Relaxed structures: P42/mnm GeO2(110) on I4/m Ba2CaWO6(110)

2 cells of GeO2(110) on 1 of Ba2CaWO6(110), with [1-10] along [1-11]; the film is strained by +3.0% and −4.8% in the plane and −0.8% along its normal. The learned potential PET-MAD placed the film on the substrate, for up to three pairs of terminations. DFT then relaxed up to 6 Å on each side of the interface, with the rest of the substrate held and the rest of the film rigid, and the same atoms of each slab alone.

The interface (10 Ba, 5 Ca, 24 Ge, 78 O and 5 W atoms), relaxed in r2SCAN+rVV10:
122
Lattice="5.9258 0 0 -0.0021 5.9258 0 0 0 53.76" pbc="T T F"
Ca 2.968 2.967 7.339
O 4.614 1.333 7.523
O 1.331 4.609 7.527
O 4.609 4.611 7.47
O 1.331 1.327 7.558
W 5.922 5.922 7.727
Ba 2.964 0.005 9.504
Ba 0.005 2.96 9.501
O 5.886 5.888 9.531
O 3.002 2.999 9.69
O 1.604 1.609 11.591
W 2.963 2.965 11.625
O 1.607 4.323 11.649
Ca 0.001 0.001 11.732
O 4.319 1.605 11.653
O 4.32 4.321 11.706
O 2.924 2.925 13.573
Ba 2.963 0 13.747
Ba -0.001 2.963 13.747
O 0.038 0.038 13.921
W 0 0 15.842
O 4.567 1.358 15.842
Ca 2.962 2.963 15.842
O 1.357 4.567 15.842
O 4.566 4.568 15.788
O 1.358 1.358 15.896
O 5.886 5.888 17.762
Ba 2.963 0 17.936
Ba -0.001 2.963 17.936
O 3 3.001 18.11
Ca 0 0 20.031
O 1.604 1.605 19.977
O 4.321 1.605 20.031
W 2.962 2.963 20.031
O 1.603 4.321 20.031
O 4.32 4.321 20.085
O 2.893 2.947 21.957
Ba 2.952 0.008 22.137
Ba 5.92 2.959 22.123
O 0.112 5.902 22.316
O 4.544 1.378 24.081
Ca 2.967 2.962 24.134
O 4.586 4.524 24.154
W 5.909 0.006 24.274
O 1.391 1.356 24.279
O 1.386 4.566 24.437
O 5.686 0.149 26.083
Ba 0.033 2.927 26.29
Ba 2.907 5.856 26.361
O 4.049 3.947 27.513
O 1.339 1.22 28.213
O 1.283 4.139 28.261
O 5.371 2.564 29.34
Ge 4.19 4.094 29.276
O 5.339 5.655 29.326
Ge 1.289 2.645 29.432
Ge 1.233 5.639 29.382
O 3.08 5.678 29.372
O 3.097 2.575 29.559
Ge 4.243 1.151 29.719
O 1.219 1.145 30.693
O 1.238 4.135 30.674
O 4.247 4.129 31.305
O 4.262 1.14 31.455
Ge 1.267 4.118 32.541
Ge 1.264 1.149 32.562
O 0.112 2.64 32.579
O 2.427 2.635 32.553
Ge 4.232 2.666 32.591
O 0.113 5.591 32.596
O 2.428 5.596 32.563
Ge 4.234 5.565 32.598
O 4.231 1.152 33.783
O 4.229 4.115 33.783
O 1.269 1.152 34.448
O 1.268 4.115 34.448
Ge 4.232 1.151 35.658
Ge 1.268 2.633 35.658
O 3.077 2.629 35.659
O 5.385 2.638 35.656
Ge 4.231 4.114 35.658
Ge 1.267 5.596 35.658
O 3.076 5.592 35.659
O 5.384 5.601 35.656
O 1.268 1.152 36.868
O 1.267 4.115 36.868
O 4.232 1.152 37.533
O 4.231 4.115 37.533
Ge 1.269 1.151 38.743
O 0.114 2.629 38.743
O 2.422 2.638 38.741
Ge 4.231 2.633 38.743
Ge 1.268 4.114 38.743
O 0.113 5.592 38.743
O 2.421 5.601 38.741
Ge 4.23 5.596 38.743
O 4.231 1.152 39.953
O 4.229 4.115 39.953
O 1.269 1.152 40.617
O 1.268 4.115 40.617
Ge 1.267 2.633 41.76
O 3.064 2.633 41.827
O 5.396 2.634 41.824
Ge 1.266 5.596 41.76
O 3.063 5.596 41.827
O 5.395 5.597 41.824
Ge 4.231 1.151 41.89
Ge 4.23 4.114 41.89
O 1.266 1.152 43.002
O 1.265 4.115 43.002
O 4.233 1.152 43.74
O 4.232 4.115 43.74
Ge 1.271 1.154 44.772
Ge 1.269 4.117 44.772
O 0.164 2.637 45.086
O 2.377 2.637 45.078
Ge 4.233 2.636 45.143
O 0.163 5.599 45.086
O 2.376 5.6 45.078
Ge 4.232 5.599 45.143
O 4.231 1.155 46.186
O 4.23 4.118 46.186

The strained slab of P42/mnm GeO2(110) alone (24 Ge and 48 O atoms), relaxed in r2SCAN+rVV10:
72
Lattice="5.9258 0 0 -0.0021 5.9258 0 0 0 32" pbc="T T F"
O 1.193 1.325 7.005
O 1.192 4.287 7.005
Ge 1.193 2.806 8.041
Ge 1.191 5.769 8.041
O 3.045 2.805 8.134
O 5.267 2.805 8.136
O 3.043 5.768 8.134
O 5.266 5.768 8.136
Ge 4.156 1.324 8.429
Ge 4.155 4.287 8.429
O 1.193 1.324 9.456
O 1.192 4.287 9.456
O 4.156 1.324 10.199
O 4.155 4.287 10.199
Ge 1.193 1.323 11.3
Ge 1.192 4.286 11.3
O 0.026 2.805 11.376
O 2.359 2.805 11.375
Ge 4.155 2.805 11.438
O 0.025 5.768 11.375
O 2.358 5.768 11.375
Ge 4.154 5.768 11.438
O 4.155 1.324 12.583
O 4.154 4.287 12.583
O 1.194 1.323 13.248
O 1.193 4.286 13.248
Ge 4.157 1.323 14.458
Ge 1.193 2.805 14.459
O 3.002 2.801 14.459
O 5.31 2.81 14.456
Ge 4.156 4.286 14.458
Ge 1.192 5.768 14.459
O 3.001 5.764 14.459
O 5.309 5.773 14.456
O 1.193 1.324 15.668
O 1.191 4.287 15.668
O 4.157 1.323 16.333
O 4.156 4.286 16.333
Ge 1.194 1.323 17.543
O 0.039 2.801 17.544
O 2.347 2.81 17.541
Ge 4.156 2.805 17.543
Ge 1.192 4.286 17.543
O 0.038 5.764 17.544
O 2.346 5.773 17.541
Ge 4.155 5.768 17.543
O 4.155 1.324 18.753
O 4.154 4.287 18.753
O 1.194 1.323 19.418
O 1.193 4.286 19.418
Ge 1.192 2.804 20.56
O 2.989 2.805 20.627
O 5.321 2.805 20.624
Ge 1.191 5.767 20.56
O 2.987 5.768 20.627
O 5.32 5.768 20.624
Ge 4.156 1.323 20.69
Ge 4.155 4.286 20.69
O 1.191 1.323 21.802
O 1.19 4.286 21.802
O 4.158 1.323 22.54
O 4.157 4.286 22.54
Ge 1.195 1.325 23.572
Ge 1.194 4.288 23.572
O 0.088 2.808 23.886
O 2.302 2.808 23.878
Ge 4.158 2.808 23.943
O 0.087 5.771 23.886
O 2.301 5.771 23.878
Ge 4.157 5.771 23.943
O 4.156 1.327 24.987
O 4.155 4.29 24.987

The interface (10 Ba, 5 Ca, 24 Ge, 78 O and 5 W atoms), relaxed in r2SCAN+rVV10:
122
Lattice="5.9258 0 0 -0.0021 5.9258 0 0 0 53.76" pbc="T T F"
O 5.605 5.603 7.44
O 3.056 3.053 7.795
Ba 5.894 3.129 7.774
Ba 3.123 5.892 7.78
O 1.601 1.62 9.604
Ca 0.018 0.018 9.666
O 4.313 1.592 9.723
W 2.959 2.96 9.707
O 1.614 4.333 9.72
O 4.329 4.308 9.862
O 2.876 2.877 11.636
Ba 2.967 0.005 11.838
Ba 0.003 2.966 11.838
O 0.048 0.047 11.99
W 0 0 13.905
O 4.567 1.358 13.905
Ca 2.962 2.963 13.905
O 1.357 4.567 13.905
O 4.566 4.568 13.851
O 1.358 1.358 13.959
O 5.886 5.888 15.826
Ba 2.963 0 16
Ba -0.001 2.963 16
O 3 3.001 16.174
O 1.604 1.605 18.041
Ca 0 0 18.095
O 4.321 1.605 18.095
W 2.962 2.963 18.095
O 1.603 4.321 18.095
O 4.32 4.321 18.149
O 2.924 2.925 20.015
Ba 2.963 0 20.19
Ba -0.001 2.963 20.19
O 0.038 0.038 20.364
O 4.516 4.581 22.125
O 4.603 1.383 22.241
Ca 2.97 2.946 22.279
O 1.312 4.504 22.275
W 5.897 5.895 22.288
O 1.382 1.3 22.41
O 5.754 5.778 24.198
Ba 0.019 2.929 24.269
Ba 2.949 5.886 24.304
O 3.403 3.112 24.593
O 1.458 1.639 25.978
O 1.749 4.314 25.999
W 2.83 2.79 26.348
O 4.022 1.296 26.355
Ca 0.075 5.879 26.577
O 4.172 3.557 27.529
O 1.581 0.215 28.287
O 1.65 3.14 28.266
O 5.591 1.708 29.208
Ge 4.44 3.26 29.324
O 5.612 4.772 29.253
Ge 1.51 1.686 29.416
Ge 1.542 4.685 29.396
O 3.344 1.709 29.507
O 3.343 4.775 29.627
Ge 4.478 0.288 29.691
O 1.441 0.276 30.714
O 1.452 3.225 30.664
O 4.563 3.234 31.305
O 4.589 0.289 31.436
O 2.722 1.766 32.536
Ge 1.551 3.243 32.538
O 2.72 4.722 32.533
Ge 1.548 0.282 32.562
O 0.405 1.771 32.617
Ge 4.529 1.79 32.594
O 0.402 4.716 32.608
Ge 4.526 4.698 32.588
O 4.521 0.281 33.778
O 4.52 3.244 33.778
O 1.559 0.281 34.443
O 1.558 3.244 34.443
Ge 4.522 0.28 35.654
Ge 1.558 1.762 35.654
O 3.367 1.758 35.654
O 5.675 1.767 35.651
Ge 4.521 3.243 35.654
Ge 1.557 4.725 35.654
O 3.366 4.721 35.654
O 5.674 4.73 35.651
O 1.558 0.281 36.863
O 1.557 3.244 36.863
O 4.522 0.281 37.528
O 4.521 3.244 37.528
Ge 1.559 0.28 38.738
O 0.404 1.758 38.739
O 2.712 1.767 38.736
Ge 4.521 1.762 38.738
Ge 1.558 3.243 38.738
O 0.403 4.721 38.739
O 2.711 4.73 38.736
Ge 4.52 4.725 38.738
O 4.521 0.281 39.948
O 4.52 3.244 39.948
O 1.559 0.281 40.613
O 1.558 3.244 40.613
Ge 1.558 1.762 41.755
O 3.354 1.762 41.822
O 5.687 1.763 41.819
Ge 1.556 4.724 41.755
O 3.353 4.725 41.822
O 5.686 4.726 41.819
Ge 4.521 0.28 41.885
Ge 4.52 3.243 41.885
O 1.556 0.281 42.997
O 1.555 3.244 42.997
O 4.523 0.281 43.735
O 4.522 3.244 43.735
Ge 1.561 0.282 44.767
Ge 1.56 3.245 44.767
O 0.454 1.765 45.081
O 2.667 1.766 45.073
Ge 4.523 1.765 45.138
O 0.453 4.728 45.081
O 2.666 4.728 45.073
Ge 4.522 4.728 45.138
O 4.522 0.284 46.182
O 4.521 3.247 46.182
